Relaxed structures from a DFT study of the reaction O-SiMe2(NMe2)* + O → O-SiMe2(NMeCH2)* + OH (hydrogen abstraction by a radical; following O-H* + SiMe2(NMe2)2 → O-SiMe2(NMe2)* + HNMe2; the grafted Si is bonded to one O of the surface) on α-cristobalite SiO2(101) with 4.9 single silanols per nm²

They can include metastable forms and reference structures, such as a clean host or a free molecule. Learned potentials proposed many of the starting structures, and made any amorphous part.

A slab (C4H26NO64Si33, net moment 1 μB), relaxed in r2SCAN+rVV10 with the first 40 atoms held:
128
Lattice="12.8567 0 0 -2.0524 12.6918 0 0 0 25" pbc="T T F"
H 7.08 2.814 6
H 3.353 5.987 6
H -0.375 9.16 6
H 8.755 12.333 6
H 1.73 0.184 6.474
H 10.859 3.357 6.474
H 7.132 6.53 6.474
H 3.405 9.703 6.474
O 5.86 1.102 7.332
O 2.133 4.275 7.332
O 11.262 7.448 7.332
O 7.535 10.621 7.332
Si 6.589 2.542 7.355
Si 2.862 5.715 7.355
Si -0.866 8.888 7.355
Si 8.264 12.061 7.355
Si 2.254 0.295 7.843
O 9.267 0.518 7.774
Si 11.383 3.467 7.843
O 5.539 3.691 7.774
Si 7.656 6.64 7.843
O 1.812 6.864 7.774
Si 3.929 9.813 7.843
O 10.941 10.037 7.774
O 0 2.816 7.898
O 9.129 5.989 7.898
O 5.402 9.162 7.898
O 1.675 12.335 7.898
Si 5.232 0.017 8.345
O 2.383 1.84 8.29
Si 1.505 3.19 8.345
O 11.512 5.013 8.29
Si 10.634 6.363 8.345
O 7.785 8.186 8.29
Si 6.907 9.536 8.345
O 4.058 11.358 8.29
O 7.806 2.577 8.414
O 4.078 5.75 8.414
O 0.351 8.923 8.414
O 9.481 12.096 8.414
Si 9.108 1.721 8.847
O 10.407 2.679 8.863
Si 5.378 4.891 8.851
O 6.679 5.849 8.862
Si 1.65 8.063 8.852
O 2.951 9.021 8.863
Si 10.78 11.237 8.852
O -0.775 12.193 8.864
O 5.228 0.658 9.826
O 1.53 3.84 9.819
O 10.656 7.016 9.82
O 6.904 10.174 9.829
O 8.943 1.144 10.347
O 5.205 4.298 10.343
O 1.46 7.465 10.34
O 10.583 10.66 10.348
O 0.081 2.189 11.25
O 9.177 5.391 11.245
Si 4.574 0.452 11.286
Si 0.864 3.608 11.263
Si 9.983 6.796 11.263
O 5.45 8.567 11.311
Si 6.249 9.972 11.288
O 1.743 11.725 11.308
O 3.575 1.672 11.627
O -0.16 4.816 11.587
O 8.98 8.014 11.599
O 5.254 11.201 11.62
Si 9.431 1.394 11.87
Si 5.683 4.544 11.871
Si 1.943 7.69 11.871
Si 11.076 10.877 11.877
O 7.15 3.925 12.147
O 3.406 7.063 12.121
O -0.319 10.241 12.108
O 10.889 0.772 12.158
O 9.553 2.966 12.212
O 5.81 6.117 12.194
O 2.069 9.262 12.202
O -1.646 12.445 12.232
O 5.762 0.489 12.386
Si 12.444 1.133 12.382
O 2.019 3.64 12.392
Si 8.695 4.324 12.368
O 11.142 6.797 12.392
Si 4.943 7.467 12.395
O 7.431 10.002 12.393
Si 1.222 10.624 12.384
Si -0.39 5.935 12.736
Si 8.745 9.133 12.749
Si 5.042 12.339 12.748
O 8.361 0.654 12.831
Si 3.35 2.8 12.777
O 4.633 3.789 12.842
O 0.881 6.929 12.83
O 10.02 10.122 12.845
O -0.167 1.788 13.854
O 8.93 4.965 13.851
O 5.115 8.036 13.902
O 1.39 11.199 13.893
H 0.74 1.733 14.189
O 3.003 2.147 14.215
H 9.85 4.963 14.153
O -0.748 5.208 14.152
H 6.016 8.219 14.194
O 8.396 8.415 14.169
H 2.297 11.319 14.195
O 4.806 11.655 14.189
H -0.317 4.367 14.339
H 8.769 7.543 14.333
H 6.72 2.621 14.543
H 3.717 1.741 14.76
H 9.419 0.053 15.416
H 8.16 2.016 15.376
C 7.104 2.248 15.498
Si 4.988 12.148 15.759
N 6.366 1.063 15.935
H 7.181 11.145 16.115
C 6.798 12.169 16.148
C 5.039 1.28 16.241
H 7.008 3.044 16.242
H 2.972 10.883 16.487
H 4.769 2.285 16.553
H 4.48 0.454 16.66
H 4.451 9.955 16.663
C 4.02 10.952 16.786
H 7.002 12.574 17.141
H 4.051 11.209 17.846

A slab (C4H26NO64Si33, net moment 1 μB), relaxed in r2SCAN+rVV10 with the first 40 atoms held:
128
Lattice="12.8567 0 0 -2.0524 12.6918 0 0 0 25" pbc="T T F"
H 7.08 2.814 6
H 3.353 5.987 6
H -0.375 9.16 6
H 8.755 12.333 6
H 1.73 0.184 6.474
H 10.859 3.357 6.474
H 7.132 6.53 6.474
H 3.405 9.703 6.474
O 5.86 1.102 7.332
O 2.133 4.275 7.332
O 11.262 7.448 7.332
O 7.535 10.621 7.332
Si 6.589 2.542 7.355
Si 2.862 5.715 7.355
Si -0.866 8.888 7.355
Si 8.264 12.061 7.355
Si 2.254 0.295 7.843
O 9.267 0.518 7.774
Si 11.383 3.467 7.843
O 5.539 3.691 7.774
Si 7.656 6.64 7.843
O 1.812 6.864 7.774
Si 3.929 9.813 7.843
O 10.941 10.037 7.774
O 0 2.816 7.898
O 9.129 5.989 7.898
O 5.402 9.162 7.898
O 1.675 12.335 7.898
Si 5.232 0.017 8.345
O 2.383 1.84 8.29
Si 1.505 3.19 8.345
O 11.512 5.013 8.29
Si 10.634 6.363 8.345
O 7.785 8.186 8.29
Si 6.907 9.536 8.345
O 4.058 11.358 8.29
O 7.806 2.577 8.414
O 4.078 5.75 8.414
O 0.351 8.923 8.414
O 9.481 12.096 8.414
Si 9.109 1.723 8.845
O 10.408 2.679 8.862
Si 5.377 4.89 8.854
O 6.679 5.848 8.863
Si 1.648 8.064 8.852
O 2.953 9.017 8.865
Si 10.78 11.238 8.853
O -0.774 12.193 8.864
O 5.263 0.64 9.833
O 1.534 3.834 9.822
O 10.657 7.011 9.821
O 6.898 10.159 9.837
O 8.937 1.147 10.339
O 5.191 4.299 10.346
O 1.428 7.488 10.344
O 10.584 10.67 10.354
O 0.099 2.153 11.234
O 9.172 5.366 11.223
O 1.754 11.656 11.239
Si 4.594 0.381 11.274
Si 0.871 3.578 11.264
Si 9.981 6.768 11.259
O 5.478 8.513 11.314
Si 6.254 9.934 11.3
O 3.569 1.587 11.602
O -0.159 4.772 11.604
O 8.978 7.983 11.603
O 5.245 11.143 11.657
Si 9.415 1.39 11.866
Si 5.668 4.504 11.882
Si 1.923 7.668 11.875
Si 11.07 10.869 11.887
O 10.878 0.762 12.128
O 7.144 3.9 12.127
O 3.389 7.032 12.064
O -0.318 10.245 12.114
O 9.552 2.959 12.218
O 5.777 6.069 12.252
O 2.055 9.23 12.272
O -1.662 12.431 12.277
O 5.731 0.389 12.423
Si 12.426 1.125 12.375
O 2.033 3.593 12.39
Si 8.683 4.311 12.359
O 11.141 6.762 12.387
Si 4.918 7.43 12.39
O 7.438 9.967 12.405
Si 1.228 10.611 12.366
Si 3.348 2.718 12.743
Si -0.398 5.897 12.747
O 8.34 0.638 12.794
O 4.625 3.705 12.83
O 0.875 6.89 12.834
Si 8.752 9.096 12.758
O 10.024 10.092 12.845
Si 5.051 12.293 12.785
O -0.208 1.814 13.839
O 8.904 4.993 13.824
O 1.434 11.295 13.837
O 5.003 8.025 13.893
H 0.7 1.781 14.173
O 2.995 1.996 14.162
H 9.804 4.937 14.174
O -0.753 5.175 14.163
O 8.433 8.377 14.183
H 2.306 11.167 14.227
O 4.886 11.644 14.247
H 3.355 1.114 14.305
H -0.379 4.302 14.321
H 8.724 7.466 14.298
H 5.876 8.216 14.25
H 8.511 12.096 14.293
C 8.277 11.91 15.346
H 8.174 10.836 15.493
H 10.186 1.745 15.581
N 7.061 12.609 15.749
C 9.232 1.295 15.813
Si 5.528 11.806 15.778
H 6.505 9.53 15.942
H 8.36 1.898 16.007
H 9.12 12.256 15.951
H 6.119 1.065 16.213
H 4.788 9.53 16.335
C 5.718 10.09 16.451
C 6.364 0.137 16.735
H 3.38 12.272 16.868
H 5.972 10.118 17.513
H 6.741 0.398 17.725

A slab (C4H26NO64Si33, net moment 1 μB), relaxed in r2SCAN+rVV10 with the first 40 atoms held:
128
Lattice="12.8567 0 0 -2.0524 12.6918 0 0 0 25" pbc="T T F"
H 7.08 2.814 6
H 3.353 5.987 6
H -0.375 9.16 6
H 8.755 12.333 6
H 1.73 0.184 6.474
H 10.859 3.357 6.474
H 7.132 6.53 6.474
H 3.405 9.703 6.474
O 5.86 1.102 7.332
O 2.133 4.275 7.332
O 11.262 7.448 7.332
O 7.535 10.621 7.332
Si 6.589 2.542 7.355
Si 2.862 5.715 7.355
Si -0.866 8.888 7.355
Si 8.264 12.061 7.355
Si 2.254 0.295 7.843
O 9.267 0.518 7.774
Si 11.383 3.467 7.843
O 5.539 3.691 7.774
Si 7.656 6.64 7.843
O 1.812 6.864 7.774
Si 3.929 9.813 7.843
O 10.941 10.037 7.774
O 0 2.816 7.898
O 9.129 5.989 7.898
O 5.402 9.162 7.898
O 1.675 12.335 7.898
Si 5.232 0.017 8.345
O 2.383 1.84 8.29
Si 1.505 3.19 8.345
O 11.512 5.013 8.29
Si 10.634 6.363 8.345
O 7.785 8.186 8.29
Si 6.907 9.536 8.345
O 4.058 11.358 8.29
O 7.806 2.577 8.414
O 4.078 5.75 8.414
O 0.351 8.923 8.414
O 9.481 12.096 8.414
Si 9.106 1.721 8.851
O 10.408 2.676 8.863
Si 5.377 4.892 8.854
O 6.68 5.847 8.863
Si 1.649 8.064 8.853
O 2.952 9.019 8.864
Si 10.78 11.238 8.853
O -0.774 12.193 8.864
O 5.255 0.655 9.824
O 1.528 3.831 9.824
O 10.671 7.012 9.817
O 6.907 10.155 9.837
O 1.439 7.491 10.349
O 8.924 1.162 10.357
O 5.186 4.32 10.353
O 10.58 10.675 10.354
O 0.069 2.169 11.238
O 9.164 5.375 11.207
Si 9.973 6.78 11.245
O 1.741 11.683 11.239
Si 4.581 0.408 11.262
Si 0.853 3.587 11.263
O 5.428 8.545 11.31
Si 6.249 9.942 11.295
O 3.559 1.617 11.588
O -0.168 4.793 11.592
O 8.972 8.002 11.556
O 5.273 11.188 11.622
Si 9.392 1.404 11.888
Si 5.646 4.541 11.892
Si 1.908 7.687 11.888
Si 11.049 10.881 11.892
O 7.123 3.94 12.146
O 3.369 7.054 12.121
O -0.334 10.271 12.125
O 10.854 0.782 12.163
O 9.515 2.973 12.249
O 5.751 6.106 12.267
O 2.035 9.253 12.268
O -1.687 12.446 12.277
O 5.734 0.431 12.393
Si 12.407 1.141 12.386
O 2.01 3.602 12.394
Si 8.666 4.342 12.358
O 11.12 6.771 12.385
Si 4.899 7.473 12.412
O 7.411 9.923 12.419
Si 1.213 10.637 12.366
Si 3.334 2.736 12.739
Si -0.416 5.91 12.741
O 8.329 0.65 12.845
O 4.6 3.737 12.833
O 0.848 6.914 12.837
Si 8.749 9.077 12.756
O 10.001 10.1 12.841
Si 5.032 12.309 12.766
O -0.214 1.837 13.843
O 8.896 5.053 13.811
O 1.435 11.323 13.834
O 5.013 8.092 13.906
H 9.804 5.024 14.147
H 8.641 7.312 14.123
O 8.515 8.27 14.146
H 0.691 1.796 14.181
O 2.997 1.995 14.152
O -0.771 5.176 14.152
H 5.844 8.499 14.179
H 2.308 11.173 14.217
O 4.776 11.603 14.183
H 3.328 1.095 14.26
H -0.419 4.29 14.292
H 7.774 11.989 14.793
C 7.832 11.145 15.465
H 8.769 10.634 15.631
Si 5.172 11.44 15.779
H 8.196 1.006 15.948
N 6.657 10.55 15.902
H 3.647 9.517 16.05
H 6.477 1.034 16.345
H 7.549 8.715 16.358
C 7.401 0.463 16.464
H 2.858 11.039 16.49
C 3.793 10.474 16.556
C 6.823 9.405 16.791
H 5.879 8.877 16.911
H 7.652 0.442 17.527
H 3.967 10.278 17.615
H 7.184 9.708 17.782

A slab (C4H26NO64Si33, net moment 1 μB), relaxed in r2SCAN+rVV10 with the first 40 atoms held:
128
Lattice="12.8567 0 0 -2.0524 12.6918 0 0 0 25" pbc="T T F"
H 7.08 2.814 6
H 3.353 5.987 6
H -0.375 9.16 6
H 8.755 12.333 6
H 1.73 0.184 6.474
H 10.859 3.357 6.474
H 7.132 6.53 6.474
H 3.405 9.703 6.474
O 5.86 1.102 7.332
O 2.133 4.275 7.332
O 11.262 7.448 7.332
O 7.535 10.621 7.332
Si 6.589 2.542 7.355
Si 2.862 5.715 7.355
Si -0.866 8.888 7.355
Si 8.264 12.061 7.355
Si 2.254 0.295 7.843
O 9.267 0.518 7.774
Si 11.383 3.467 7.843
O 5.539 3.691 7.774
Si 7.656 6.64 7.843
O 1.812 6.864 7.774
Si 3.929 9.813 7.843
O 10.941 10.037 7.774
O 0 2.816 7.898
O 9.129 5.989 7.898
O 5.402 9.162 7.898
O 1.675 12.335 7.898
Si 5.232 0.017 8.345
O 2.383 1.84 8.29
Si 1.505 3.19 8.345
O 11.512 5.013 8.29
Si 10.634 6.363 8.345
O 7.785 8.186 8.29
Si 6.907 9.536 8.345
O 4.058 11.358 8.29
O 7.806 2.577 8.414
O 4.078 5.75 8.414
O 0.351 8.923 8.414
O 9.481 12.096 8.414
Si 9.107 1.721 8.848
Si 10.776 11.238 8.85
O 10.408 2.678 8.863
Si 5.377 4.889 8.854
O 6.678 5.846 8.864
Si 1.651 8.068 8.861
O 2.956 9.019 8.863
O -0.774 12.189 8.865
O 5.28 0.652 9.823
O 1.532 3.827 9.827
O 10.66 7.006 9.822
O 6.905 10.162 9.833
O 8.929 1.149 10.347
O 5.185 4.288 10.343
O 10.534 10.673 10.343
O 1.464 7.541 10.38
O 0.069 2.163 11.237
O 9.162 5.366 11.221
O 1.762 11.657 11.199
Si 4.593 0.384 11.251
Si 0.864 3.575 11.268
Si 9.974 6.767 11.257
O 5.474 8.527 11.316
Si 6.258 9.944 11.293
O 3.555 1.588 11.552
O -0.143 4.79 11.607
O 8.972 7.985 11.593
O 5.258 11.167 11.626
Si 9.4 1.389 11.876
Si 5.645 4.497 11.883
Si 1.916 7.737 11.929
Si 11.047 10.867 11.865
O -0.337 10.241 12.02
O 7.127 3.909 12.142
O 10.86 0.762 12.151
O 9.531 2.959 12.231
O 5.738 6.064 12.237
O 3.383 7.12 12.177
O -1.678 12.43 12.26
O 5.729 0.413 12.402
Si 12.411 1.123 12.376
O 2.022 3.566 12.4
Si 8.668 4.317 12.36
O 11.128 6.758 12.391
Si 4.94 7.456 12.418
O 2.015 9.292 12.368
O 7.441 9.978 12.395
Si 1.179 10.674 12.359
Si 3.341 2.682 12.727
Si -0.398 5.912 12.749
O 8.325 0.648 12.825
O 4.606 3.686 12.83
O 0.856 6.925 12.849
Si 8.746 9.097 12.75
O 10.025 10.083 12.846
Si 5.036 12.297 12.764
O -0.209 1.806 13.84
O 8.898 5 13.825
O 1.256 11.508 13.752
O 5.166 8.039 13.914
H 3.17 0.921 14.071
O 3.038 1.882 14.118
H 9.81 4.974 14.15
H 0.701 1.773 14.166
O -0.748 5.18 14.164
H 6.077 8.208 14.185
O 8.401 8.362 14.163
O 4.87 11.591 14.196
H -0.391 4.296 14.302
H 8.713 7.458 14.28
H 1.914 11.282 14.454
H 3.627 9.227 15.221
H 5.358 1.434 15.327
H 7.091 1.59 15.598
Si 4.411 11.933 15.735
C 6.191 1.064 15.929
C 2.903 9.69 15.876
N 2.879 11.086 15.968
H 2.055 9.138 16.256
H 5.867 10.196 16.676
H 0.914 11.203 16.693
H 6.667 11.771 16.701
H 3.893 0.01 16.829
C 5.714 11.261 16.862
C 1.9 11.618 16.918
H 6.013 1.35 16.968
H 5.438 11.382 17.912
H 2.151 11.358 17.953
